Relaxed point defects in BiPm3O6 (Ia-3)

Each is one defect in a periodic cell, named by the atoms that it adds and removes. Nearby atoms may have rearranged, and its site needn't be the most stable one. Unless it was free, the lattice is the bulk crystal's, which may come from another functional.

One O vacancy (Bi8O47Pm24, charge +2), loosely relaxed in r2SCAN:
79
Lattice="0 0 -11.0492 0 11.0492 0 11.0492 0 0" pbc="T T T"
Pm 5.52 2.754 -10.688
Pm 11.028 8.283 -10.711
O 7.147 4.196 -9.851
O 1.686 6.845 -9.808
O 4.338 9.35 -9.781
O 9.38 9.706 -9.836
O 3.852 1.329 -9.71
O 9.832 1.664 -9.716
O 6.753 7.218 -9.719
O 1.341 3.723 -9.603
O 6.842 1.182 -9.412
O 4.181 4.352 -9.416
O 9.759 6.682 -9.443
O 1.314 9.836 -9.423
Pm 5.238 10.856 -8.448
Pm 10.715 0.009 -8.297
Bi 8.28 2.745 -8.297
Pm 0.33 5.526 -8.267
Pm 5.864 5.559 -8.297
Bi 2.685 8.249 -8.297
Bi 8.334 8.257 -8.271
Bi 2.778 2.871 -8.241
O 1.386 1.249 -7.206
O 9.697 4.331 -7.18
O 4.167 6.766 -7.189
O 6.91 9.813 -7.231
O 6.594 3.809 -6.868
O 1.171 7.178 -6.874
O 9.9 9.435 -6.84
O 9.422 1.337 -6.738
O 1.621 4.224 -6.72
O 7.131 6.824 -6.701
O 3.994 9.936 -6.741
Pm 11.033 2.768 -5.858
Pm 5.528 8.319 -5.88
Pm 2.636 0.257 -5.473
Pm 8.28 5.177 -5.531
Pm 2.763 5.889 -5.511
Pm 8.312 10.706 -5.536
Pm 11.014 8.264 -5.166
Pm 5.622 2.859 -5.049
O 7.239 1.362 -4.303
O 3.864 4.209 -4.317
O 9.395 6.814 -4.343
O 1.611 9.711 -4.327
O 4.248 1.162 -4.158
O 1.166 1.638 -4.172
O 9.834 3.867 -4.183
O 4.318 7.207 -4.198
O 6.73 9.429 -4.231
O 6.83 4.33 -3.865
O 1.326 6.713 -3.877
O 9.712 9.835 -3.864
Pm 5.865 0.004 -2.812
Pm 10.705 5.516 -2.764
Pm 5.157 5.55 -2.757
Bi 8.281 8.279 -2.782
Bi 2.746 2.773 -2.743
Bi 8.319 2.755 -2.706
Bi 2.761 8.281 -2.746
Pm 0.317 11.037 -2.737
O 1.37 4.278 -1.656
O 4.188 9.87 -1.681
O 9.73 1.222 -1.625
O 6.841 6.702 -1.649
O 9.843 7.181 -1.352
O 6.697 1.634 -1.326
O 4.317 3.873 -1.326
O 1.197 9.412 -1.313
O 1.659 1.327 -1.188
O 9.465 4.195 -1.156
O 3.86 6.858 -1.207
O 7.182 9.727 -1.239
Pm 5.558 8.278 -0.396
Pm 0.013 2.734 -0.321
Pm 8.275 0.336 -0.005
Pm 2.802 5.188 -0.022
Pm 8.287 5.86 -0.005
Pm 2.744 10.702 -0.008

One O vacancy (Bi8O47Pm24, charge +1, atomic moments summing to 0.6 μB), loosely relaxed in r2SCAN:
79
Lattice="0 0 -11.0492 0 11.0492 0 11.0492 0 0" pbc="T T T"
Pm 2.775 5.18 -11.044
Pm 5.524 2.757 -10.69
Pm 11.037 8.29 -10.704
O 3.904 1.288 -9.802
O 7.162 4.196 -9.846
O 1.695 6.887 -9.813
O 4.351 9.372 -9.755
O 9.388 9.713 -9.845
O 9.849 1.653 -9.722
O 1.214 3.909 -9.716
O 6.737 7.194 -9.718
O 6.856 1.182 -9.405
O 4.176 4.324 -9.405
O 9.745 6.699 -9.437
O 1.319 9.852 -9.415
Pm 5.216 10.923 -8.397
Pm 10.709 0.004 -8.29
Bi 8.296 2.75 -8.292
Pm 0.336 5.523 -8.282
Pm 5.857 5.533 -8.293
Bi 2.707 8.271 -8.288
Bi 8.311 8.263 -8.277
Bi 2.784 2.767 -8.245
O 9.709 4.325 -7.176
O 4.177 6.753 -7.187
O 6.895 9.824 -7.217
O 1.351 1.18 -7.136
O 6.677 3.844 -6.856
O 1.198 7.188 -6.861
O 9.879 9.418 -6.843
O 9.415 1.334 -6.729
O 1.636 4.2 -6.734
O 7.15 6.833 -6.716
O 3.973 9.873 -6.718
Pm 11.046 2.765 -5.861
Pm 5.529 8.304 -5.878
Pm 2.678 0.28 -5.466
Pm 8.283 5.172 -5.534
Pm 2.762 5.87 -5.527
Pm 8.303 10.702 -5.535
Pm 11.028 8.271 -5.171
Pm 5.577 2.835 -5.107
O 7.214 1.358 -4.319
O 3.865 4.203 -4.305
O 9.4 6.829 -4.34
O 1.618 9.72 -4.324
O 1.176 1.646 -4.162
O 9.836 3.864 -4.189
O 4.32 7.19 -4.202
O 6.728 9.42 -4.224
O 4.25 1.172 -4.065
O 6.816 4.323 -3.888
O 1.328 6.712 -3.885
O 9.713 9.841 -3.866
Pm 5.873 0.002 -2.8
Pm 5.156 5.539 -2.752
Pm 10.702 5.517 -2.771
Bi 8.285 8.279 -2.774
Bi 2.752 2.766 -2.735
Bi 8.303 2.756 -2.727
Bi 2.763 8.276 -2.75
Pm 0.322 11.047 -2.735
O 1.367 4.291 -1.69
O 4.195 9.861 -1.678
O 9.714 1.217 -1.647
O 6.843 6.706 -1.648
O 6.702 1.635 -1.328
O 4.318 3.876 -1.317
O 9.848 7.183 -1.347
O 1.193 9.404 -1.322
O 1.652 1.326 -1.178
O 9.439 4.201 -1.179
O 3.858 6.863 -1.208
O 7.185 9.72 -1.222
Pm 5.544 8.278 -0.381
Pm 0.011 2.764 -0.326
Pm 8.283 0.343 -0.004
Pm 8.289 5.862 -0.004
Pm 2.755 10.695 -0.007

One Pm vacancy (Bi8O48Pm23, charge -3), relaxed in r2SCAN:
79
Lattice="0 0 -11.0492 0 11.0492 0 11.0492 0 0" pbc="T T T"
Pm 8.33 0.37 -10.986
Pm 2.776 5.166 -11.044
Pm 8.283 5.877 -11.033
Pm 2.764 10.708 -11.036
Pm 5.543 2.777 -10.691
Pm 11.031 8.349 -10.651
O 9.236 9.584 -10.038
O 9.634 1.959 -9.852
O 7.176 4.193 -9.871
O 1.635 6.799 -9.866
O 3.857 1.35 -9.836
O 6.655 7.095 -9.808
O 4.393 9.423 -9.766
O 1.221 3.86 -9.704
O 4.253 4.39 -9.485
O 1.484 9.698 -9.479
O 6.806 1.157 -9.416
O 9.719 6.723 -9.383
Bi 2.753 8.289 -8.374
Bi 8.323 2.664 -8.262
Pm 0.35 5.527 -8.292
Pm 5.892 5.524 -8.29
Bi 8.322 8.385 -8.317
Pm 5.158 11.047 -8.29
Bi 2.753 2.759 -8.208
O 9.718 4.327 -7.204
O 6.81 9.894 -7.165
O 1.483 1.35 -7.102
O 4.251 6.655 -7.097
O 1.22 7.197 -6.879
O 4.392 1.626 -6.818
O 6.655 3.955 -6.772
O 1.632 4.254 -6.715
O 7.177 6.855 -6.709
O 9.635 9.095 -6.73
O 3.86 9.7 -6.743
O 9.238 1.465 -6.544
Pm 11.031 2.701 -5.931
Pm 5.543 8.273 -5.894
Pm 8.332 10.68 -5.593
Pm 2.763 0.34 -5.547
Pm 8.286 5.172 -5.549
Pm 2.772 5.884 -5.537
Pm 5.551 2.763 -5.159
Pm 11.042 8.278 -5.196
O 7.149 1.304 -4.295
O 3.893 4.212 -4.339
O 9.4 6.842 -4.306
O 1.674 9.709 -4.32
O 1.178 1.638 -4.197
O 9.88 3.879 -4.209
O 4.333 7.2 -4.172
O 6.737 9.387 -4.2
O 4.169 1.202 -3.851
O 1.323 6.708 -3.883
O 9.755 9.868 -3.879
O 6.878 4.322 -3.836
Pm 0.362 0.001 -2.766
Pm 5.892 0 -2.769
Bi 8.316 2.739 -2.778
Bi 2.745 2.761 -2.782
Pm 5.181 5.523 -2.767
Pm 10.687 5.524 -2.764
Bi 2.746 8.288 -2.75
Bi 8.314 8.309 -2.753
O 6.877 6.726 -1.696
O 4.171 9.847 -1.684
O 9.757 1.18 -1.647
O 1.325 4.344 -1.645
O 4.334 3.851 -1.36
O 6.737 1.66 -1.334
O 9.879 7.171 -1.321
O 1.177 9.416 -1.333
O 1.676 1.342 -1.211
O 9.399 4.206 -1.226
O 3.894 6.84 -1.195
O 7.15 9.747 -1.237
Pm 5.552 8.285 -0.373
Pm 11.045 2.774 -0.334

One Pm vacancy (Bi8O48Pm23, charge -2, atomic moments summing to 0.9 μB), loosely relaxed in r2SCAN:
79
Lattice="0 0 -11.0492 0 11.0492 0 11.0492 0 0" pbc="T T T"
Pm 8.299 0.372 -10.99
Pm 8.309 5.879 -11.047
Pm 2.76 10.719 -11.039
Pm 5.52 2.792 -10.707
Pm 11.017 8.367 -10.62
O 7.157 4.228 -9.903
O 1.55 6.792 -9.901
O 9.12 9.538 -9.947
O 3.826 1.374 -9.809
O 9.615 1.963 -9.847
O 4.4 9.464 -9.8
O 1.236 3.829 -9.669
O 6.75 7.217 -9.73
O 4.278 4.452 -9.535
O 6.787 1.178 -9.444
O 1.507 9.675 -9.438
O 9.666 6.755 -9.303
Bi 2.769 8.256 -8.395
Pm 5.165 0.003 -8.313
Bi 8.325 2.662 -8.268
Pm 0.351 5.516 -8.274
Pm 5.897 5.511 -8.302
Bi 8.283 8.311 -8.305
Bi 2.78 2.792 -8.188
O 6.841 9.808 -7.254
O 9.707 4.317 -7.212
O 1.53 1.379 -7.123
O 4.31 6.615 -7.042
O 1.254 7.228 -6.911
O 4.428 1.576 -6.785
O 7.251 6.904 -6.782
O 9.595 8.998 -6.761
O 3.858 9.668 -6.77
O 6.632 4.017 -6.74
O 1.599 4.274 -6.69
O 9.229 1.446 -6.57
Pm 11.03 2.689 -5.938
Pm 5.514 8.263 -5.893
Pm 8.323 10.67 -5.604
Pm 2.775 0.333 -5.541
Pm 8.309 5.166 -5.544
Pm 2.782 5.877 -5.527
Pm 5.549 2.771 -5.156
Pm 0.009 8.258 -5.197
O 7.134 1.275 -4.325
O 3.94 4.248 -4.343
O 9.373 6.859 -4.291
O 1.715 9.667 -4.298
O 1.156 1.584 -4.238
O 9.887 3.897 -4.232
O 6.744 9.367 -4.211
O 4.311 7.238 -4.131
O 9.779 9.886 -3.96
O 1.295 6.698 -3.917
O 4.153 1.224 -3.825
O 6.916 4.304 -3.793
Pm 5.888 0.006 -2.779
Bi 8.323 2.726 -2.786
Bi 2.727 2.77 -2.792
Pm 5.189 5.525 -2.753
Pm 10.689 5.522 -2.764
Bi 8.32 8.319 -2.76
Pm 0.359 11.046 -2.771
Bi 2.732 8.278 -2.731
O 6.909 6.748 -1.681
O 4.158 9.827 -1.701
O 9.782 1.14 -1.597
O 1.294 4.355 -1.622
O 6.747 1.683 -1.353
O 4.295 3.826 -1.395
O 9.895 7.162 -1.291
O 1.137 9.461 -1.278
O 1.707 1.367 -1.239
O 9.379 4.19 -1.235
O 3.95 6.819 -1.156
O 7.138 9.77 -1.248
Pm 5.558 8.318 -0.374
Pm -0.001 2.765 -0.332
Pm 2.757 5.173 -0.003

One interstitial O atom (Bi8O49Pm24, charge -2), loosely relaxed in r2SCAN:
81
Lattice="0 0 -11.0492 0 11.0492 0 11.0492 0 0" pbc="T T T"
Pm 8.274 5.865 -11.038
Pm 2.638 10.806 -10.926
Pm 5.547 2.794 -10.725
Pm 11.038 8.271 -10.678
O 4.019 1.347 -9.867
O 1.631 6.832 -9.875
O 9.47 9.8 -9.899
O 1.266 1.263 -9.787
O 7.224 4.17 -9.81
O 6.665 7.138 -9.77
O 4.312 9.461 -9.769
O 9.637 1.791 -9.704
O 1.188 4.014 -9.701
O 4.244 4.37 -9.506
O 6.836 1.176 -9.422
O 9.684 6.742 -9.377
O 1.347 9.631 -9.258
Bi 2.559 2.554 -8.496
Pm 10.81 0.121 -8.416
Bi 8.222 2.714 -8.26
Pm 0.328 5.543 -8.255
Pm 5.849 5.523 -8.297
Bi 2.793 8.217 -8.335
Bi 8.295 8.345 -8.284
Pm 5.194 11.043 -8.283
O 9.673 4.318 -7.187
O 4.273 6.643 -7.058
O 6.846 9.863 -7.14
O 1.353 1.184 -7.036
O 1.241 7.217 -6.879
O 9.83 9.316 -6.887
O 4.378 1.543 -6.812
O 6.647 3.989 -6.776
O 9.469 1.28 -6.739
O 1.548 4.236 -6.681
O 7.246 6.912 -6.747
O 3.867 9.669 -6.731
Pm 0 2.767 -5.86
Pm 5.523 8.274 -5.864
Pm 8.322 10.693 -5.551
Pm 2.799 0.326 -5.506
Pm 8.279 5.186 -5.531
Pm 2.751 5.843 -5.526
Pm 5.527 2.747 -5.2
Pm 0.015 8.27 -5.186
O 7.146 1.277 -4.386
O 3.996 4.271 -4.404
O 9.37 6.871 -4.303
O 1.678 9.68 -4.306
O 1.178 1.626 -4.217
O 9.866 3.906 -4.206
O 6.751 9.366 -4.179
O 4.303 7.242 -4.137
O 1.281 6.664 -3.91
O 9.753 9.853 -3.915
O 4.176 1.236 -3.831
O 6.918 4.301 -3.808
Pm 5.87 0.01 -2.781
Bi 2.719 2.789 -2.833
Bi 8.35 2.765 -2.755
Pm 5.191 5.519 -2.776
Bi 8.301 8.296 -2.753
Pm 0.375 11.035 -2.777
Pm 10.701 5.497 -2.734
Bi 2.771 8.296 -2.702
O 6.874 6.744 -1.679
O 4.167 9.827 -1.731
O 9.805 1.148 -1.583
O 1.286 4.308 -1.585
O 1.796 1.344 -1.417
O 6.747 1.671 -1.369
O 4.322 3.863 -1.382
O 9.861 7.132 -1.301
O 9.322 4.162 -1.222
O 3.91 6.843 -1.187
O 1.152 9.468 -1.247
O 7.141 9.75 -1.192
Pm 5.504 8.316 -0.356
Pm 0.126 2.633 -0.243
Pm 8.277 0.37 -0.013
Pm 2.772 5.189 -0.003

One interstitial Pm atom (Bi8O48Pm25, charge +3), loosely relaxed in r2SCAN:
81
Lattice="0 0 -11.0492 0 11.0492 0 11.0492 0 0" pbc="T T T"
Pm 5.544 2.751 -10.718
Pm 11.039 8.296 -10.701
O 7.192 4.193 -9.854
O 1.635 6.848 -9.855
O 3.769 1.333 -9.818
O 10.106 1.553 -9.805
O 4.349 9.368 -9.76
O 9.33 9.689 -9.794
O 1.24 3.762 -9.712
O 6.735 7.171 -9.727
Pm 1.466 1.459 -9.59
O 1.25 10.1 -9.496
O 6.852 1.195 -9.419
O 4.246 4.397 -9.413
O 9.742 6.707 -9.411
Bi 8.264 2.806 -8.277
Pm 0.336 5.537 -8.3
Pm 5.922 5.569 -8.311
Bi 8.233 8.224 -8.267
Pm 5.189 11.004 -8.31
Bi 2.777 8.257 -8.24
Pm 10.466 10.846 -8.145
Bi 3.162 3.16 -7.887
O 1.339 1.233 -7.287
O 9.721 4.312 -7.186
O 4.137 6.734 -7.246
O 6.844 9.829 -7.184
O 6.74 3.801 -6.917
O 1.198 7.183 -6.856
O 4.405 1.635 -6.808
O 9.748 9.283 -6.754
O 9.373 1.288 -6.705
O 7.118 6.82 -6.708
O 3.867 9.716 -6.736
O 1.641 4.241 -6.648
Pm 11.011 2.736 -5.866
Pm 5.524 8.291 -5.862
Pm 2.753 0.333 -5.512
Pm 8.294 5.188 -5.53
Pm 2.742 5.917 -5.479
Pm 8.247 10.664 -5.47
Pm 5.573 2.737 -5.13
Pm 11.045 8.282 -5.143
O 7.177 1.321 -4.321
O 3.805 4.131 -4.314
O 9.398 6.842 -4.348
O 1.645 9.736 -4.341
O 1.197 1.626 -4.201
O 9.833 3.863 -4.21
O 4.346 7.111 -4.229
O 6.704 9.398 -4.208
O 4.197 1.194 -3.866
O 6.824 4.341 -3.936
O 1.325 6.729 -3.877
O 9.726 9.846 -3.825
Bi 2.808 2.769 -2.792
Bi 8.228 2.783 -2.822
Pm 5.192 5.516 -2.757
Pm 10.669 5.579 -2.806
Bi 2.787 8.227 -2.826
Bi 8.286 8.283 -2.767
Pm 0.352 11.034 -2.751
Pm 5.909 11.042 -2.769
O 4.3 9.741 -1.766
O 9.695 1.254 -1.721
O 1.292 4.345 -1.679
O 6.845 6.701 -1.652
O 1.26 9.326 -1.358
O 6.712 1.639 -1.313
O 4.314 3.86 -1.334
O 9.286 4.296 -1.308
O 9.849 7.226 -1.329
O 3.865 6.839 -1.221
O 7.227 9.721 -1.203
O 1.558 1.247 -0.948
Pm 10.848 2.907 -0.59
Pm 5.583 8.24 -0.383
Pm 2.911 10.461 -0.205
Pm 8.3 0.346 -0.013
Pm 2.742 5.182 -0.042
Pm 8.286 5.906 -0.009

One interstitial Pm atom (Bi8O48Pm25, charge +2, atomic moments summing to 0.8 μB), loosely relaxed in r2SCAN:
81
Lattice="0 0 -11.0492 0 11.0492 0 11.0492 0 0" pbc="T T T"
Pm 5.533 2.737 -10.73
Pm 11.038 8.305 -10.71
O 3.861 1.24 -9.926
O 7.179 4.199 -9.865
O 1.63 6.871 -9.865
O 10.158 1.562 -9.771
O 1.125 3.854 -9.809
O 4.336 9.328 -9.75
O 9.328 9.673 -9.82
O 6.734 7.17 -9.74
O 4.238 4.403 -9.498
O 1.284 10.155 -9.488
O 6.876 1.184 -9.426
Pm 1.674 1.668 -9.381
O 9.732 6.71 -9.424
Bi 8.287 2.801 -8.292
Pm 0.323 5.528 -8.315
Pm 5.917 5.566 -8.327
Bi 8.248 8.229 -8.278
Pm 5.198 10.993 -8.332
Bi 2.762 8.281 -8.247
Pm 10.501 10.881 -8.187
Bi 3.441 3.438 -7.611
O 4.126 6.756 -7.266
O 1.244 1.122 -7.194
O 9.71 4.312 -7.187
O 6.844 9.813 -7.193
O 6.762 3.781 -6.928
O 4.407 1.551 -6.817
O 1.187 7.171 -6.85
O 9.752 9.289 -6.775
O 9.332 1.297 -6.718
O 7.109 6.806 -6.719
O 3.868 9.705 -6.737
O 1.554 4.233 -6.644
Pm 10.998 2.714 -5.857
Pm 5.517 8.282 -5.874
Pm 2.739 0.318 -5.522
Pm 8.286 5.175 -5.537
Pm 2.725 5.911 -5.483
Pm 8.243 10.659 -5.492
Pm 11.036 8.278 -5.155
Pm 5.57 2.72 -5.136
O 7.176 1.308 -4.321
O 3.786 4.12 -4.292
O 9.384 6.839 -4.349
O 1.633 9.727 -4.337
O 1.187 1.622 -4.177
O 9.817 3.855 -4.211
O 4.335 7.102 -4.243
O 6.703 9.383 -4.21
O 4.203 1.182 -3.879
O 6.81 4.329 -3.945
O 1.312 6.728 -3.878
O 9.722 9.851 -3.835
Bi 2.806 2.756 -2.769
Bi 8.233 2.771 -2.806
Pm 5.18 5.51 -2.766
Pm 10.665 5.557 -2.81
Bi 2.776 8.242 -2.82
Bi 8.287 8.284 -2.766
Pm 5.897 11.032 -2.773
Pm 0.342 11.032 -2.741
O 4.279 9.745 -1.76
O 9.678 1.229 -1.724
O 1.302 4.331 -1.723
O 6.841 6.701 -1.666
O 1.235 9.324 -1.374
O 6.715 1.626 -1.321
O 4.315 3.86 -1.345
O 9.293 4.275 -1.304
O 9.855 7.215 -1.333
O 3.857 6.838 -1.236
O 7.218 9.717 -1.197
O 1.566 1.28 -0.893
Pm 10.885 2.864 -0.555
Pm 5.56 8.237 -0.387
Pm 2.869 10.496 -0.168
Pm 2.72 5.19 -0.055
Pm 8.311 0.336 -0.016
Pm 8.281 5.894 -0.019

One interstitial Bi atom (Bi9O48Pm24, charge +5), loosely relaxed in r2SCAN:
81
Lattice="0 0 -11.0492 0 11.0492 0 11.0492 0 0" pbc="T T T"
Pm 5.547 2.733 -10.731
Pm 0.003 8.34 -10.701
O 7.196 4.192 -9.871
O 1.624 6.861 -9.874
O 3.804 1.302 -9.846
O 10.054 1.579 -9.769
O 6.734 7.16 -9.77
O 4.382 9.368 -9.77
O 9.344 9.698 -9.783
O 1.211 3.799 -9.741
Bi 1.502 1.492 -9.539
O 9.726 6.713 -9.475
O 1.282 10.053 -9.468
O 6.864 1.177 -9.428
O 4.246 4.376 -9.418
Bi 8.26 2.805 -8.278
Pm 0.324 5.543 -8.318
Pm 5.918 5.56 -8.321
Bi 8.231 8.233 -8.277
Pm 5.198 11.002 -8.297
Bi 2.777 8.257 -8.245
Pm 10.478 10.867 -8.13
Bi 3.17 3.172 -7.885
O 1.3 1.2 -7.259
O 9.706 4.329 -7.181
O 4.153 6.729 -7.226
O 6.841 9.83 -7.111
O 6.733 3.821 -6.9
O 1.182 7.192 -6.858
O 4.377 1.632 -6.811
O 9.366 1.281 -6.674
O 1.636 4.24 -6.673
O 7.127 6.827 -6.736
O 9.743 9.285 -6.73
O 3.871 9.703 -6.722
Pm 11.003 2.752 -5.858
Pm 5.509 8.247 -5.863
Pm 2.735 0.32 -5.507
Pm 8.249 5.186 -5.542
Pm 2.731 5.911 -5.488
Pm 8.258 10.657 -5.486
Pm 5.562 2.724 -5.136
Pm 0.005 8.265 -5.141
O 7.168 1.278 -4.318
O 3.831 4.152 -4.327
O 1.578 9.72 -4.336
O 1.176 1.617 -4.197
O 9.835 3.936 -4.212
O 9.208 6.95 -4.198
O 4.314 7.123 -4.221
O 6.852 9.203 -4.095
O 4.194 1.174 -3.861
O 6.833 4.308 -3.924
O 1.282 6.728 -3.885
O 9.638 9.721 -3.663
Pm 5.91 0.001 -2.785
Bi 2.803 2.768 -2.795
Bi 8.241 2.771 -2.818
Pm 5.188 5.501 -2.804
Pm 10.664 5.559 -2.791
Bi 2.777 8.228 -2.812
Bi 8.297 8.29 -2.755
Pm 0.354 11.048 -2.711
O 6.957 6.847 -1.846
O 4.322 9.74 -1.761
O 9.708 1.264 -1.705
O 1.286 4.377 -1.681
O 9.729 7.383 -1.414
O 6.718 1.572 -1.327
O 4.328 3.862 -1.348
O 9.297 4.312 -1.305
O 1.27 9.344 -1.347
O 7.39 9.635 -1.326
O 3.942 6.836 -1.219
O 1.599 1.286 -1.026
Pm 10.883 2.914 -0.568
Pm 5.566 8.254 -0.39
Pm 2.923 10.488 -0.183
Pm 8.346 0.347 -0.001
Pm 2.757 5.193 -0.046
Pm 8.271 5.906 0

One interstitial Bi atom (Bi9O48Pm24, charge +3), loosely relaxed in r2SCAN:
81
Lattice="0 0 -11.0492 0 11.0492 0 11.0492 0 0" pbc="T T T"
Pm 5.552 2.744 -10.729
Pm 11.036 8.305 -10.705
O 3.835 1.28 -9.884
O 7.185 4.195 -9.855
O 1.636 6.864 -9.855
O 10.107 1.578 -9.768
O 1.172 3.827 -9.76
O 4.355 9.35 -9.753
O 9.342 9.694 -9.802
O 6.732 7.164 -9.731
Bi 1.496 1.488 -9.543
O 1.285 10.099 -9.466
O 6.87 1.195 -9.416
O 4.229 4.385 -9.402
O 9.734 6.715 -9.413
Bi 8.267 2.811 -8.28
Pm 0.324 5.549 -8.306
Pm 5.92 5.569 -8.31
Bi 8.232 8.227 -8.271
Pm 5.199 10.998 -8.319
Bi 2.775 8.263 -8.239
Pm 10.463 10.86 -8.136
Bi 3.153 3.154 -7.904
O 1.28 1.163 -7.231
O 9.727 4.313 -7.177
O 4.137 6.733 -7.243
O 6.843 9.828 -7.182
O 6.74 3.803 -6.916
O 1.199 7.18 -6.853
O 4.386 1.649 -6.827
O 9.741 9.279 -6.755
O 9.351 1.295 -6.699
O 1.653 4.224 -6.665
O 7.121 6.819 -6.713
O 3.875 9.722 -6.737
Pm 11.001 2.729 -5.857
Pm 5.524 8.291 -5.862
Pm 2.748 0.322 -5.505
Pm 8.295 5.186 -5.528
Pm 2.742 5.915 -5.478
Pm 8.243 10.66 -5.468
Pm 5.573 2.736 -5.133
Pm 11.043 8.281 -5.146
O 7.172 1.317 -4.318
O 3.814 4.135 -4.321
O 9.391 6.846 -4.345
O 1.646 9.731 -4.334
O 1.198 1.628 -4.192
O 9.834 3.864 -4.21
O 4.338 7.117 -4.227
O 6.703 9.391 -4.202
O 4.198 1.191 -3.873
O 6.826 4.332 -3.931
O 1.321 6.727 -3.881
O 9.729 9.85 -3.826
Bi 2.812 2.768 -2.787
Bi 8.236 2.778 -2.818
Pm 5.189 5.516 -2.76
Pm 10.666 5.578 -2.807
Bi 2.781 8.228 -2.819
Bi 8.288 8.284 -2.763
Pm 5.903 11.04 -2.767
Pm 0.35 11.032 -2.746
O 4.295 9.739 -1.765
O 9.703 1.246 -1.706
O 1.301 4.352 -1.699
O 6.848 6.701 -1.659
O 1.252 9.343 -1.351
O 6.722 1.639 -1.317
O 4.315 3.867 -1.327
O 9.292 4.289 -1.306
O 9.855 7.224 -1.325
O 3.867 6.838 -1.221
O 7.225 9.725 -1.197
O 1.597 1.286 -0.974
Pm 10.877 2.909 -0.585
Pm 5.581 8.238 -0.385
Pm 2.917 10.471 -0.187
Pm 2.733 5.191 -0.051
Pm 8.309 0.342 -0.017
Pm 8.286 5.9 -0.012

One interstitial Bi atom (Bi9O48Pm24, charge +2, atomic moments summing to 0.9 μB), loosely relaxed in r2SCAN:
81
Lattice="0 0 -11.0492 0 11.0492 0 11.0492 0 0" pbc="T T T"
Pm 5.553 2.759 -10.755
Pm 11.026 8.265 -10.722
O 3.91 1.253 -9.954
O 7.178 4.197 -9.879
O 1.623 6.837 -9.864
O 9.365 9.692 -9.864
O 1.097 3.904 -9.796
O 6.748 7.194 -9.769
O 4.312 9.35 -9.752
O 9.88 1.638 -9.734
O 4.231 4.383 -9.471
O 6.84 1.185 -9.43
O 9.708 6.713 -9.419
O 1.322 9.873 -9.406
Bi 1.93 1.925 -9.124
Bi 8.272 2.746 -8.308
Pm 0.298 5.548 -8.293
Pm 5.967 5.597 -8.341
Bi 2.746 8.266 -8.302
Bi 8.275 8.267 -8.307
Pm 10.574 10.936 -8.277
Pm 5.195 10.986 -8.324
Bi 3.57 3.567 -7.482
O 9.699 4.298 -7.188
O 4.158 6.67 -7.224
O 6.834 9.82 -7.199
O 1.258 1.094 -7.144
O 6.676 3.823 -6.895
O 1.172 7.173 -6.853
O 4.388 1.578 -6.824
O 9.796 9.339 -6.845
O 3.865 9.694 -6.752
O 9.353 1.296 -6.741
O 1.582 4.225 -6.666
O 7.161 6.83 -6.742
Pm 10.99 2.722 -5.86
Pm 5.517 8.267 -5.89
Pm 2.763 0.295 -5.501
Pm 8.271 5.159 -5.537
Pm 2.711 5.961 -5.452
Pm 8.258 10.659 -5.527
Pm 11.014 8.279 -5.174
Pm 5.602 2.706 -5.086
O 3.83 4.154 -4.381
O 9.369 6.828 -4.352
O 7.2 1.28 -4.305
O 1.639 9.702 -4.335
O 1.189 1.618 -4.213
O 9.825 3.848 -4.219
O 4.309 7.154 -4.218
O 6.701 9.365 -4.22
O 4.201 1.169 -3.875
O 6.834 4.306 -3.893
O 1.284 6.742 -3.853
O 9.71 9.839 -3.886
Bi 2.749 2.741 -2.783
Bi 8.272 2.742 -2.777
Pm 5.163 5.511 -2.781
Pm 10.664 5.52 -2.794
Bi 2.747 8.271 -2.781
Bi 8.274 8.269 -2.781
Pm 0.332 11.022 -2.783
Pm 5.88 11.009 -2.77
O 9.699 1.183 -1.688
O 1.301 4.308 -1.699
O 6.831 6.698 -1.683
O 4.209 9.792 -1.709
O 4.3 3.86 -1.355
O 1.188 9.363 -1.355
O 6.718 1.632 -1.345
O 9.344 4.204 -1.255
O 9.843 7.164 -1.345
O 1.651 1.319 -1.178
O 3.852 6.831 -1.227
O 7.172 9.704 -1.21
Pm 10.942 2.771 -0.481
Pm 5.526 8.254 -0.388
Pm 2.727 5.189 -0.062
Pm 2.776 10.57 -0.112
Pm 8.271 0.326 -0.026
Pm 8.282 5.875 -0.041
